Relaxed structures: amorphous SiO2/HfO2 with an oxide layer of 75% Be and 25% Dy

Each slab has the added oxide between SiO2 below and HfO2 above. Learned potentials melted, quenched and relaxed it. DFT then relaxed only its middle, for up to 12 steps.

A slab (Be6Dy2Hf24O105Si24), relaxed in r2SCAN:
161
Lattice="10.5 0 0 0 10.5 0 0 0 28" pbc="T T F"
O 9.89 1.242 5.324
O 2.17 0.05 5.365
O 4.675 0.869 5.39
O 7.197 1.579 5.567
O 4.207 8.718 5.726
O 5.341 3.475 5.845
Si 0.76 0.581 6.017
Si 3.661 10.243 5.995
Si 5.706 1.906 6.11
O 4.379 6.017 6.104
O 2.787 3.875 6.207
Si 8.631 1.666 6.317
Si 4.265 4.461 6.559
Si 4.683 7.5 6.717
O 0.191 9.733 6.724
O 1.183 1.843 6.943
O 8.65 3.185 6.907
O 0.354 4.46 6.875
O 6.298 7.531 6.978
Si 1.56 3.396 7.154
O 8.454 5.859 7.281
Si 9.352 4.511 7.51
O 8.646 0.603 7.56
O 3.704 10.429 7.62
O 5.608 1.663 7.727
Si 7.62 7.162 7.865
O 8.622 8.437 7.862
Si 9.533 9.768 7.867
O 3.813 7.754 8.073
O 4.452 4.374 8.183
Si 4.726 0.668 8.65
O 2.054 3.38 8.699
O 9.582 4.357 9.106
O 0.036 9.829 9.079
Si 3.304 4.241 9.315
O 7.093 6.921 9.4
Si 3.333 7.26 9.524
O 5.913 0.049 9.631
O 2.798 5.743 9.585
O 3.526 1.24 9.655
O 1.995 8.06 9.967
O 8.591 0.057 10.508
O 0.121 6.239 10.535
O 4.646 7.416 10.46
O 4.049 3.713 10.635
Si 10.158 10.155 10.579
Si 9.938 4.755 10.662
Si 6.232 7.356 10.702
Si 2.577 0.754 10.916
Si 6.984 10.402 10.885
O 0.91 0.604 11
Si 0.87 7.549 11.015
O 10.232 8.705 11.328
O 6.732 8.8 11.317
O 3.321 9.945 11.402
O 0.317 3.731 11.485
O 8.591 5.017 11.576
O 2.612 1.995 12.023
O 6.444 6.375 11.999
O 6.88 0.868 12.137
Si 3.761 3.179 12.124
O 1.619 7.394 12.455
Si 7.824 5.79 12.745
O 5.045 2.459 12.774
Be 3.686 9.693 12.819
O 3.041 4.287 13.02
O 8.419 7.202 13.288
Be 9.078 8.574 13.332
Be 7.814 0.878 13.431
Dy 0.81 2.913 13.42
O 5.024 10.104 13.464
O 9.277 1.642 13.684
O 4.28 7.216 13.7
Si 1.517 8.404 13.721
Si 5.238 1.201 13.824
Dy 6.194 8.204 13.828
O 2.513 9.665 13.795
O 8.189 9.756 13.786
O 0.005 8.969 13.875
O 7.46 4.934 14.075
Hf 3.237 5.768 14.439
O 6.631 1.328 14.67
O 1.193 1.089 14.829
Hf 9.892 0.185 14.885
O 3.957 1.504 14.856
O 1.244 4.583 14.857
O 1.786 7.455 14.967
Be 2.597 0.349 15.052
O 4.784 4.593 15.111
Be 4.182 3.047 15.563
Hf 6.727 4.511 15.882
O 6.198 7.473 15.903
O 8.498 0.289 16.374
O 2.814 9.817 16.382
O 2.968 3.307 16.503
O 2.937 6.107 16.536
O 0.132 9.595 16.626
O 5.43 2.845 16.657
O 7.941 3.018 16.678
Hf 1.329 4.557 16.838
Hf 6.707 1.236 16.906
O 0.232 6.396 16.896
Hf 1.448 8.115 16.887
O 5.761 9.824 17.011
O 0.432 2.703 17.059
O 7.705 5.627 17.195
Si 6.35 8.285 17.267
Be 1.202 1.533 17.773
O 7.888 8.316 17.869
Hf 9.235 9.919 18.121
Hf 3.811 10.039 18.076
O 2.631 1.24 18.241
Hf 9.238 2.726 18.182
Hf 3.959 2.964 18.209
Hf 9.198 6.452 18.165
Hf 3.808 6.213 18.309
O 2.791 8.157 18.383
O 5.353 7.833 18.505
O 7.917 1.129 18.564
O 5.151 1.189 18.604
O 2.526 4.636 18.62
O 10.063 4.603 18.621
O 5.15 4.697 18.627
O 0.011 1.025 18.682
O 10.39 8.181 18.692
O 4.001 2.872 20.327
O 9.252 2.865 20.323
O 3.994 6.381 20.331
O 9.246 6.375 20.324
O 3.992 9.879 20.328
O 9.242 9.876 20.322
O 1.279 2.873 20.515
O 6.529 2.874 20.515
O 1.272 6.375 20.523
O 6.521 6.376 20.525
O 1.27 9.876 20.522
O 6.52 9.874 20.524
Hf 0.157 1.125 20.808
Hf 5.407 1.126 20.811
Hf 0.163 4.621 20.806
Hf 5.412 4.623 20.812
Hf 0.157 8.126 20.808
Hf 5.405 8.127 20.816
Hf 2.745 2.873 21.91
Hf 7.996 2.87 21.907
Hf 2.743 6.375 21.913
Hf 7.995 6.373 21.909
Hf 2.741 9.877 21.912
Hf 7.993 9.874 21.909
O 1.593 1.129 22.337
O 4.036 1.126 22.285
O 6.846 1.127 22.336
O 9.286 1.12 22.281
O 1.599 4.623 22.336
O 4.039 4.624 22.281
O 6.851 4.621 22.336
O 9.29 4.62 22.275
O 1.593 8.126 22.336
O 4.034 8.131 22.288
O 6.846 8.124 22.339
O 9.286 8.125 22.279

A slab (Be6Dy2Hf24O105Si24), relaxed in r2SCAN:
161
Lattice="10.5 0 0 0 10.5 0 0 0 28" pbc="T T F"
O 2.688 8.373 5.262
O 5.634 8.903 5.301
O 8.114 7.74 5.359
O 8.917 5.226 5.594
O 0.233 7.231 5.583
O 9.83 2.774 5.806
O 2.514 5.866 5.932
O 7.098 3.295 6.01
Si 9.237 6.753 6.022
Si 4.132 8.754 5.964
O 1.936 1.716 6.082
Si 1.753 7.309 6.109
Si 7.04 8.724 6.106
O 4.581 2.198 6.271
Si 8.638 3.799 6.307
O 4.945 4.82 6.252
O 7.721 10.191 6.325
Si 0.407 1.832 6.633
O 3.812 10.216 6.572
O 10.269 0.332 6.678
Si 5.612 3.394 6.675
Si 3.354 1.25 6.783
Si 3.883 5.871 6.827
O 4.424 7.41 6.852
Si 8.854 0.055 7.437
O 9.16 6.843 7.645
O 6.888 8.104 7.627
O 1.863 7.658 7.729
O 8.757 3.938 7.934
O 0.353 2.418 8.172
O 8.46 1.379 8.287
O 5.71 3.415 8.28
O 3.043 1.366 8.351
O 3.432 5.638 8.382
Si 8.254 7.881 8.499
O 9.001 9.326 8.482
Si 9.342 2.672 8.765
Si 2.546 6.866 9.007
Si 3.283 0.678 9.805
Si 5.837 3.855 9.826
O 4.545 10.144 9.791
O 1.443 6.167 9.948
O 3.265 7.953 9.907
O 6.709 5.206 10.034
O 8.247 7.312 9.996
O 5.787 7.725 9.992
O 9.373 3.053 10.324
Si 4.586 8.662 10.436
O 1.936 10.401 10.373
O 6.528 2.559 10.461
Si 6.878 6.705 10.593
O 4.486 4.16 10.708
O 3.623 1.765 10.929
O 8.076 0.495 11.095
Si 7.052 1.589 11.635
Si 3.823 3.134 11.767
Si 9.315 3.323 11.929
Dy 1.219 5.542 11.888
Si 1.392 10.025 11.851
O 2.256 3.524 12.124
O 4.523 8.642 12.073
O 6.896 6.887 12.181
O 10.302 9.944 12.156
Be 8.802 10.305 12.171
Be 1.442 2.252 12.439
O 9.698 4.798 12.36
O 5.901 0.909 12.462
O 1.954 8.654 12.502
O 10.432 2.3 12.567
O 7.915 2.751 12.603
O 3.091 6.319 12.628
O 1.749 0.77 12.852
Si 3.334 7.866 12.878
O 4.651 3.002 13.182
O 8.467 0.02 13.725
Be 5.224 1.414 13.665
Hf 7.037 7.556 13.98
Hf 10.377 0.649 14.059
O 8.793 6.901 14.266
O 4.034 0.723 14.424
O 3.731 7.959 14.479
O 5.718 6.153 14.642
Be 7.923 2.678 14.726
Be 7.285 0.252 14.813
O 6.567 1.81 14.799
O 6.425 9.29 14.848
O 0.701 4.946 15.023
O 9.402 2.216 15.107
Dy 5.395 3.842 15.116
O 1.553 1.807 15.192
O 0.254 9.605 15.212
Si 4.325 6.73 15.335
Si 2.998 1.093 15.538
O 3.533 5.316 15.52
O 7.581 4.133 15.553
Hf 9.474 5.626 15.553
Be 2.029 5.013 15.818
Hf 0.299 2.856 16.501
O 2.504 10.323 16.508
O 7.716 0.128 16.559
O 7.582 7.484 16.635
O 3.846 1.918 16.732
O 4.914 7.331 16.753
O 2.284 7.387 16.767
Hf 0.937 8.838 16.826
O 10.172 6.958 16.905
Hf 6.416 9.063 16.864
O 1.934 3.998 16.992
O 9.453 4.217 17.179
O 5.457 3.999 17.445
O 10.4 1.413 17.724
Hf 7.505 3.972 17.788
O 4.841 9.518 18.093
Hf 8.778 0.435 18.219
Hf 3.537 3.827 18.175
Hf 3.544 7.571 18.234
O 9.983 9.203 18.174
Hf 3.418 0.395 18.256
Hf 8.755 7.481 18.251
O 7.647 2.172 18.675
O 7.672 5.722 18.742
O 7.525 9.135 18.732
O 2.288 9.192 18.737
O 3.008 5.694 18.752
O 2.596 2.171 18.87
O 3.634 0.426 20.408
O 8.883 0.428 20.407
O 3.629 3.936 20.405
O 8.88 3.928 20.407
O 3.635 7.428 20.405
O 8.884 7.431 20.404
O 1.107 0.43 20.602
O 6.357 0.429 20.599
O 1.104 3.929 20.602
O 6.354 3.93 20.601
O 1.11 7.431 20.596
O 6.359 7.431 20.604
Hf 2.22 2.18 20.891
Hf 7.471 2.18 20.891
Hf 2.223 5.681 20.889
Hf 7.471 5.68 20.89
Hf 2.226 9.181 20.891
Hf 7.476 9.18 20.892
Hf 4.891 0.428 21.989
Hf 10.138 0.427 21.99
Hf 4.884 3.93 21.988
Hf 10.134 3.928 21.991
Hf 4.888 7.429 21.991
Hf 10.141 7.429 21.986
O 0.784 2.179 22.418
O 3.594 2.185 22.36
O 6.034 2.178 22.414
O 8.843 2.18 22.364
O 0.785 5.68 22.412
O 3.591 5.683 22.365
O 6.033 5.678 22.415
O 8.844 5.683 22.361
O 0.791 9.178 22.414
O 3.599 9.179 22.365
O 6.04 9.181 22.416
O 8.85 9.181 22.364

A slab (Be6Dy2Hf24O105Si24), relaxed in r2SCAN:
161
Lattice="10.5 0 0 0 10.5 0 0 0 28" pbc="T T F"
O 8.064 9.692 5.266
O 6.904 7.275 5.507
O 8.141 2.042 5.707
O 1.685 6.778 5.777
O 9.667 7.594 5.782
O 1.143 9.414 5.771
O 4.306 6.373 5.904
Si 8.178 8.204 5.971
O 1.596 1.596 6.085
O 2.412 4.269 6.145
Si 8.206 0.493 6.261
Si 0.683 7.931 6.305
Si 2.838 5.842 6.431
O 10.346 3.455 6.46
Si 5.647 7.048 6.56
Si 0.858 0.258 6.653
Si 1.409 3.101 6.718
O 9.749 0.4 6.775
Si 8.802 3.103 6.784
O 8.108 4.556 6.959
O 5.395 8.51 7.289
O 6.993 0.261 7.356
O 7.948 8.412 7.592
O 6.148 6.028 7.708
O 0.767 7.976 7.935
O 2.857 6.079 8.025
Si 6.639 9.309 8.024
O 8.52 2.298 8.181
O 1.36 10.481 8.176
O 1.627 2.932 8.305
Si 7.375 5.182 8.276
Si 0.899 9.18 9.026
O 6.852 3.969 9.21
O 7.754 6.364 9.367
Si 3.239 7.014 9.393
Si 7.753 2.686 9.582
O 2.385 8.42 9.586
O 6.615 8.936 9.605
O 4.884 7.091 9.687
Si 1.445 2.878 9.936
Si 6.498 7.321 9.992
O 10.324 9.549 10.103
O 6.861 1.55 10.294
O 0.959 1.448 10.518
O 2.95 3.066 10.514
O 8.783 3.382 10.583
O 0.607 4.113 10.669
O 2.853 6.078 10.669
Si 0.084 0.235 11.24
O 6.848 7.038 11.542
O 9.181 0.896 11.565
Si 9.75 4.077 11.603
O 4.763 1.734 11.895
Si 6.413 1.66 11.883
Si 3.735 2.973 11.879
O 4.428 4.504 12.12
Si 3.457 5.927 12.139
O 6.821 3.1 12.444
O 9.04 5.433 12.451
O 0.728 9.991 12.484
O 4.36 7.154 12.744
O 6.947 0.403 12.796
Be 8.519 0.46 12.797
Si 7.665 6.477 12.817
O 10.059 3.3 12.992
Be 5.858 4.145 13.021
O 2.216 5.785 13.125
O 2.932 2.745 13.297
O 6.646 5.428 13.593
O 8.022 7.712 13.752
O 3.436 9.395 13.851
Be 9.547 4.494 13.987
Be 0.187 9.801 13.955
Si 4.234 7.994 14.126
O 9.143 10.358 14.074
Dy 1.069 2.547 14.398
Be 4.109 2.465 14.365
O 5.206 3.513 14.472
O 1.327 0.4 14.712
Hf 7.385 9.552 14.69
O 0.381 4.903 14.765
Hf 1.42 6.631 14.753
O 0.326 8.27 14.889
O 5.574 8.308 14.981
Si 2.822 10.378 15.006
O 8.584 4.123 15.147
O 3.78 1.228 15.262
O 3.419 7.104 15.263
Hf 6.713 4.436 15.473
O 6.469 0.555 15.614
O 2.857 9.511 16.362
O 1.527 2.953 16.506
O 8.195 9.101 16.49
O 6.314 6.035 16.682
O 6.643 2.879 16.825
O 8.994 6.312 16.847
O 1.109 6.445 16.768
Dy 10.235 4.453 16.896
Hf 5.202 1.206 16.987
Hf 4.862 7.667 17.035
Hf 9.947 8.03 17.027
O 9.545 2.26 17.151
O 0.229 10.054 17.173
O 5.457 9.601 17.397
O 4.204 3.171 17.644
Si 10.072 0.885 17.824
O 3.965 5.764 17.779
Be 4.859 4.516 18.031
O 3.346 0.865 18.195
Hf 2.171 9.742 18.234
Hf 2.39 2.703 18.257
Hf 7.277 9.541 18.338
Hf 7.767 2.627 18.434
Hf 7.614 6.17 18.376
Hf 2.214 6.378 18.449
O 3.362 8.105 18.394
O 8.689 4.402 18.546
O 8.706 0.6 18.648
O 8.658 8.015 18.68
O 6.257 1.079 18.793
O 0.852 1.167 18.84
O 1.266 4.489 18.771
O 6.143 7.717 18.771
O 0.85 8.016 18.775
O 6.134 4.525 18.909
O 2.11 2.726 20.502
O 7.366 2.723 20.51
O 2.115 6.222 20.502
O 7.366 6.216 20.506
O 2.11 9.719 20.501
O 7.36 9.725 20.509
O 4.836 2.722 20.695
O 10.086 2.726 20.706
O 4.838 6.222 20.703
O 10.087 6.226 20.698
O 4.834 9.725 20.704
O 10.08 9.722 20.693
Hf 0.696 0.972 20.982
Hf 5.951 0.974 20.993
Hf 0.701 4.476 20.987
Hf 5.953 4.471 20.99
Hf 0.7 7.976 20.983
Hf 5.949 7.973 20.99
Hf 3.363 2.722 22.086
Hf 8.614 2.723 22.096
Hf 3.362 6.221 22.089
Hf 8.616 6.222 22.091
Hf 3.36 9.722 22.088
Hf 8.614 9.721 22.09
O 2.063 0.972 22.454
O 4.505 0.977 22.514
O 7.317 0.976 22.469
O 9.758 0.968 22.51
O 2.065 4.477 22.464
O 4.507 4.468 22.509
O 7.317 4.472 22.468
O 9.761 4.477 22.515
O 2.067 7.974 22.458
O 4.508 7.971 22.514
O 7.319 7.972 22.46
O 9.761 7.975 22.511

A slab (Be6Dy2Hf24O105Si24), relaxed in r2SCAN:
161
Lattice="10.5 0 0 0 10.5 0 0 0 28" pbc="T T F"
O 3.106 8.949 5.194
O 0.48 10.253 5.224
O 5.95 8.423 5.346
O 4.925 0.256 5.675
O 8.492 9.428 5.782
O 8.967 1.576 5.924
Si 4.584 9.181 5.872
Si 1.683 9.349 5.918
O 7.892 6.78 6.021
Si 9.61 0.079 6.102
Si 7.364 8.308 6.19
O 0.907 7.991 6.311
O 6.48 2.259 6.438
O 8.209 4.13 6.614
O 10.202 5.732 6.733
Si 8.014 2.541 6.846
Si 5.309 1.259 6.879
Si 8.597 5.654 6.965
O 3.987 2.076 7.248
O 2.145 10.183 7.23
Si 0.682 6.831 7.389
O 4.511 8.769 7.467
O 10.131 0.107 7.659
O 2.105 6.207 7.761
O 7.072 8.589 7.773
O 5.833 0.377 8.142
Si 1.116 0.447 8.223
O 1.533 2.036 8.208
O 8.243 2.182 8.418
Si 3.064 2.583 8.446
Si 5.747 9.278 8.412
O 3.358 4.165 8.513
O 8.265 6.064 8.514
O 0.012 7.313 8.794
Si 2.675 5.5 9.081
Si 9.099 7.078 9.49
O 1.217 10.322 9.758
O 3.534 1.99 9.881
Si 8.239 2.685 9.92
O 1.367 5.024 9.909
O 3.721 6.399 9.933
O 5.765 8.812 9.953
O 8.38 8.419 10.052
O 6.707 3.133 10.324
O 9.246 3.902 10.29
Be 0.04 4.778 10.608
O 9.555 6.314 10.897
O 8.792 1.646 11.047
O 2.794 8.565 11.028
Si 7.023 8.565 10.977
Si 1.798 9.825 11.21
Si 3.403 7.102 11.369
Si 3.392 1.98 11.483
O 7.125 7.01 11.69
O 2.605 0.606 11.836
Si 6.016 3.294 11.79
O 4.917 2.082 12.089
O 2.708 3.309 12.112
O 5.449 4.729 12.116
O 2.366 6.095 12.117
O 0.348 4.285 12.177
Si 8.612 6.532 12.224
O 6.913 9.558 12.192
O 0.728 9.243 12.327
Hf 9.165 3.015 12.432
O 4.652 7.307 12.383
Si 1.895 4.619 12.577
Be 5.678 6.108 12.733
O 7.151 2.819 12.891
O 8.403 5.101 12.938
O 9.22 7.697 13.176
Si 0.056 8.553 13.655
Dy 5.665 8.843 13.835
O 9.504 1.826 13.923
O 4.427 0.128 14.111
O 1.907 4.829 14.214
O 6.276 6.351 14.229
O 1.486 1.214 14.343
O 0.915 7.369 14.444
Dy 6.138 1.621 14.502
O 10.194 9.787 14.663
Si 10.484 0.918 14.866
Hf 7.862 5.181 15
O 9.896 5.306 15.058
Si 0.918 5.833 15.059
Hf 3.136 0.92 15.335
O 6.937 10.158 15.274
O 4.022 2.658 15.448
O 6.878 3.515 15.496
Be 5.654 6.575 15.827
O 5.104 8.116 15.877
O 10.3 1.519 16.373
O 4.888 5.307 16.487
O 7.231 6.388 16.514
O 1.356 5.21 16.584
O 2.376 7.464 16.734
O 2.113 10.303 16.729
O 4.813 0.18 16.84
Hf 3.325 4.126 16.89
O 8.581 4.471 17.084
Hf 6.598 9.227 17.079
Hf 10.382 3.559 17.354
Hf 3.565 8.827 17.37
O 1.858 2.689 17.458
Hf 6.444 4.096 17.46
O 8.257 8.397 17.812
O 4.706 3.102 17.955
Hf 1.266 0.895 18.279
Hf 8.572 6.334 18.266
O 10.361 7.497 18.297
O 5.385 8.115 18.27
Be 9.669 8.852 18.265
O 7.085 2.394 18.444
Hf 1.652 6.551 18.388
Hf 5.164 1.237 18.512
O 2.99 5.033 18.747
O 9.942 2.318 18.768
O 10.307 5.079 18.823
O 10.294 10.13 18.826
O 6.626 10.385 18.82
O 3.238 0.192 18.914
O 6.871 5.333 18.947
Be 8.449 1.981 19.139
O 3.109 7.86 19.121
Be 4.609 7.495 19.395
O 1.449 1.161 20.523
O 4.95 1.161 20.527
O 8.45 1.162 20.527
O 1.451 6.413 20.533
O 4.95 6.408 20.53
O 8.454 6.413 20.529
O 1.454 3.885 20.722
O 4.952 3.882 20.724
O 8.453 3.885 20.727
O 1.453 9.133 20.725
O 4.953 9.132 20.721
O 8.452 9.133 20.724
Hf 3.203 4.999 21.012
Hf 6.703 4.997 21.012
Hf 10.203 5 21.014
Hf 3.204 10.246 21.007
Hf 6.704 10.248 21.01
Hf 10.201 10.248 21.008
Hf 1.452 2.41 22.109
Hf 4.952 2.41 22.113
Hf 8.452 2.41 22.113
Hf 1.451 7.662 22.117
Hf 4.952 7.661 22.114
Hf 8.452 7.662 22.114
O 3.202 1.114 22.478
O 6.703 1.114 22.484
O 10.202 1.115 22.48
O 3.202 3.556 22.537
O 6.701 3.556 22.539
O 10.205 3.555 22.537
O 3.204 6.365 22.486
O 6.703 6.365 22.483
O 10.201 6.367 22.488
O 3.203 8.807 22.538
O 6.7 8.807 22.538
O 10.201 8.809 22.537

A slab (Be6Dy2Hf24O105Si24), relaxed in r2SCAN:
161
Lattice="10.5 0 0 0 10.5 0 0 0 28" pbc="T T F"
O 5.563 3.87 5.24
O 8.309 4.967 5.254
O 2.836 3.386 5.474
O 0.028 6.51 5.513
O 0.514 9.245 5.629
O 0.252 3.848 5.737
O 1.137 1.319 5.931
Si 7.028 4.199 5.941
Si 9.777 5.136 5.976
O 6.629 0.207 6.134
O 7.637 2.713 6.15
Si 4.324 3.213 6.116
O 9.182 0.542 6.153
O 4.456 1.588 6.245
Si 1.472 2.885 6.21
Si 0.607 7.782 6.343
O 4.326 9.26 6.293
Si 0.201 0.11 6.464
Si 7.81 1.194 6.649
Si 5.103 0.162 6.686
O 2.194 7.564 6.662
O 6.644 5.121 7.237
Si 3.623 8.075 7.232
O 4.559 6.758 7.446
O 4.365 4.037 7.538
O 9.522 5.233 7.563
O 10.154 7.907 7.667
O 1.792 2.909 7.802
Si 5.218 5.362 8.005
O 0.399 10.289 8.086
O 5.194 0.178 8.294
O 7.838 1.337 8.251
O 3.38 8.829 8.658
Si 10.381 8.952 8.899
Si 9.472 4.537 9.035
O 8.067 3.786 9.318
Si 1.594 3.04 9.398
O 10.498 3.337 9.412
Si 4.577 9.629 9.386
Si 7.655 2.232 9.582
O 5.286 5.721 9.605
O 9.037 9.466 9.587
O 5.562 8.418 9.814
O 9.775 5.772 10.028
O 0.725 8.072 9.99
O 2.19 1.764 10.188
O 6.179 2.326 10.245
O 2.223 4.355 10.193
Si 5.592 6.996 10.594
O 8.549 1.433 10.661
O 4.04 10.4 10.656
Si 0.018 6.906 10.87
Si 8.838 10.374 10.941
O 7.133 6.883 11.061
Si 3.117 1.031 11.351
O 7.578 9.542 11.562
Si 1.904 4.706 11.747
Si 5.704 2.69 11.762
O 1.117 6.188 11.86
O 9.48 7.566 11.903
Si 7.912 7.996 11.928
O 10.075 10.267 11.907
O 4.209 2.076 11.98
O 4.651 7.154 11.965
O 5.638 4.243 12.085
O 0.896 3.579 12.344
O 2.278 0.379 12.515
O 3.062 4.921 12.797
O 6.716 2.008 12.894
Be 4.569 4.828 12.938
O 7.462 7.898 13.447
Dy 0.55 0.201 13.646
O 9.596 2.216 13.623
Si 4.462 7.295 13.597
Be 8.06 2.443 13.697
Si 0.395 3.168 13.841
O 4.999 5.836 14.148
Dy 1.003 6.728 14.317
O 3.026 7.633 14.308
O 5.171 8.572 14.326
Be 6.714 8.892 14.504
O 1.46 2.183 14.613
O 0.217 4.504 14.704
O 9.345 6.476 14.686
Be 8.106 7.255 14.669
Hf 5.899 1.42 14.84
O 0.398 8.822 14.828
O 7.01 10.388 14.752
O 4.561 3.349 14.901
O 7.499 2.942 15.044
O 4.062 0.634 15.29
Be 5.04 4.785 15.301
Be 9.498 5.163 15.378
O 7.224 7.874 15.725
Hf 3.058 2.508 15.863
Hf 3.939 8.944 16.022
O 2.415 4.258 16.599
O 5.739 4.97 16.649
O 1.282 6.949 16.649
O 8.811 4.89 16.696
Hf 0.359 8.791 16.813
O 2.191 9.754 16.794
O 9.191 10.13 16.823
O 6.012 1.893 16.879
Hf 7.266 3.553 16.951
O 5.577 9.592 17.051
O 4.097 7.289 17.254
Hf 7.587 8.852 17.354
O 3.538 1.8 17.736
O 9.374 7.704 17.668
O 0.608 1.763 17.843
Hf 2.069 5.58 17.949
O 8.281 2.454 18.171
Hf 5.398 0.643 18.334
Hf 5.419 6.119 18.29
Hf 2.086 0.575 18.422
Hf 9.383 0.93 18.368
Hf 8.905 5.949 18.424
O 7.07 7.312 18.518
O 7.197 4.789 18.816
O 0.282 5.114 18.791
O 0.401 9.841 18.842
O 7.314 10.321 18.835
O 3.813 5.018 18.887
O 3.824 10.037 18.943
O 2.048 0.786 20.499
O 5.553 0.783 20.498
O 9.052 0.787 20.499
O 2.057 6.036 20.512
O 5.556 6.035 20.512
O 9.059 6.04 20.518
O 2.052 3.509 20.704
O 5.555 3.508 20.701
O 9.055 3.513 20.707
O 2.057 8.756 20.696
O 5.555 8.754 20.697
O 9.056 8.759 20.705
Hf 0.305 4.627 21
Hf 3.805 4.624 20.993
Hf 7.304 4.627 20.998
Hf 0.307 9.874 20.981
Hf 3.806 9.873 20.979
Hf 7.304 9.872 20.983
Hf 2.051 2.034 22.087
Hf 5.553 2.034 22.086
Hf 9.052 2.034 22.088
Hf 2.058 7.29 22.094
Hf 5.556 7.288 22.095
Hf 9.058 7.291 22.101
O 0.3 0.739 22.456
O 3.803 0.741 22.45
O 7.301 0.74 22.455
O 0.302 3.181 22.521
O 3.803 3.182 22.516
O 7.301 3.181 22.52
O 0.313 5.994 22.476
O 3.808 5.993 22.467
O 7.306 5.993 22.473
O 0.31 8.437 22.515
O 3.806 8.438 22.515
O 7.304 8.436 22.516

A slab (Be6Dy2Hf24O105Si24), relaxed in r2SCAN:
161
Lattice="10.5 0 0 0 10.5 0 0 0 28" pbc="T T F"
O 8.124 0.929 5.266
O 7.974 6.078 5.41
O 0.269 1.223 5.538
O 9.106 3.44 5.467
O 7.489 8.835 5.483
O 5.513 0.102 5.579
Si 9.298 1.867 5.904
Si 7.098 10.354 5.928
O 2.879 0.58 6.079
O 4.642 2.486 6.171
Si 8.251 4.642 6.189
O 5.643 7.14 6.203
Si 7.268 7.373 6.164
O 1.047 9.253 6.343
O 6.774 4.021 6.389
O 4.247 4.987 6.426
Si 1.318 0.357 6.459
Si 4.408 0.924 6.463
O 2.831 7.26 6.522
Si 4.265 6.544 6.846
Si 5.257 3.793 6.857
Si 1.547 7.996 7.249
O 7.22 0.104 7.54
O 9.171 1.807 7.524
O 0.276 7.023 7.532
O 9.016 5.047 7.578
O 8.074 7.434 7.597
O 1.049 0.831 7.996
O 4.71 0.629 8.053
Si 9.333 6.546 8.152
O 5.75 8.758 8.356
O 5.366 3.629 8.47
O 4.401 6.579 8.468
Si 6.03 10.327 8.594
Si 10.263 1.562 8.677
O 2.059 8.61 8.657
O 0.358 3.07 8.941
O 2.837 3.448 9.03
Si 5.097 7.692 9.403
Si 4.34 3.572 9.717
O 9.245 6.33 9.743
Si 1.505 3.604 9.922
O 6.292 0.026 10.154
O 9.701 1.159 10.163
Si 2.353 8.573 10.227
O 1.393 5.191 10.309
O 6.21 7.065 10.316
O 3.931 8.29 10.384
O 4.419 2.18 10.626
O 9.039 3.683 10.655
O 4.864 4.737 10.697
Be 6.07 5.648 10.716
Si 8.981 5.271 10.937
O 1.337 7.599 11.036
O 2.1 9.971 11.027
Si 9.101 2.197 11.324
O 1.588 2.865 11.331
O 7.478 5.414 11.539
O 7.641 1.583 11.635
Si 1.105 6.102 11.609
Si 6.689 0.303 11.678
O 10.064 5.745 12.065
Si 4.301 1.89 12.186
O 7.195 9.438 12.39
O 5.502 0.898 12.628
Si 2.309 10.076 12.62
O 3.044 1.034 12.821
O 9.646 2.321 12.84
O 4.188 3.305 12.992
Be 7.139 5.612 12.981
O 1.983 6.001 12.977
Dy 1.205 2.371 13.325
O 3.126 8.828 13.259
O 0.903 10.426 13.408
O 6.721 6.962 13.622
Si 7.275 8.524 13.735
O 6.681 4.358 13.759
Si 5.06 4.152 14.044
O 8.821 8.373 14.172
O 4.569 5.691 14.348
Hf 2.805 7.197 14.307
Hf 10.165 9.672 14.823
Be 5.928 6.403 14.887
O 6.309 9.177 14.89
O 8.566 0.433 15.039
Dy 7.511 2.479 15.127
O 1.44 3.392 15.104
O 1.257 8.205 15.092
O 5.251 3.122 15.274
Be 7.252 10.253 15.715
O 6.486 1.04 16.338
O 6.342 6.663 16.313
O 3.535 7.473 16.291
O 0.575 0.048 16.436
O 0.285 5.347 16.806
O 3.676 9.874 16.846
O 3.558 4.803 16.858
Hf 5.362 8.563 16.943
Hf 1.661 3.83 16.955
O 7.179 3.921 16.985
Hf 1.823 8.841 16.998
O 7.389 9.332 17.09
O 3.264 2.302 17.321
Hf 5.009 3.359 17.27
O 10.266 8.316 17.312
Be 8.756 8.665 17.845
O 8.626 1.954 17.97
Be 8.344 3.472 17.961
O 0.689 2.524 18.053
Hf 6.989 5.911 18.18
Hf 7.082 0.606 18.287
Hf 10.485 0.806 18.274
Hf 3.501 6.154 18.34
Hf 10.454 6.432 18.333
Hf 3.723 0.705 18.358
O 8.46 7.22 18.411
O 1.885 7.419 18.415
O 5.28 7.281 18.469
O 5.458 1.92 18.6
O 5.367 9.892 18.722
O 1.821 10.234 18.729
O 5.286 4.748 18.783
O 8.755 4.705 18.787
O 8.865 9.997 18.842
O 1.893 4.896 18.868
O 0.067 0.69 20.454
O 3.566 0.697 20.45
O 7.066 0.697 20.453
O 0.07 5.94 20.458
O 3.567 5.949 20.455
O 7.066 5.95 20.458
O 0.069 3.414 20.648
O 7.07 3.424 20.646
O 0.067 8.664 20.639
O 3.567 3.422 20.651
O 3.568 8.671 20.653
O 7.066 8.671 20.651
Hf 1.817 4.536 20.94
Hf 5.319 4.54 20.936
Hf 8.821 4.538 20.939
Hf 1.816 9.784 20.932
Hf 5.317 9.788 20.938
Hf 8.818 9.787 20.933
Hf 0.067 1.947 22.039
Hf 3.566 1.949 22.036
Hf 7.067 1.953 22.035
Hf 0.067 7.202 22.037
Hf 3.567 7.199 22.042
Hf 7.067 7.203 22.042
O 1.816 0.654 22.404
O 5.314 0.659 22.407
O 8.816 0.657 22.406
O 1.82 5.907 22.412
O 5.315 5.909 22.41
O 8.818 5.909 22.411
O 1.815 3.096 22.468
O 5.32 3.1 22.461
O 8.818 3.099 22.465
O 1.812 8.349 22.463
O 5.317 8.351 22.47
O 8.821 8.351 22.462
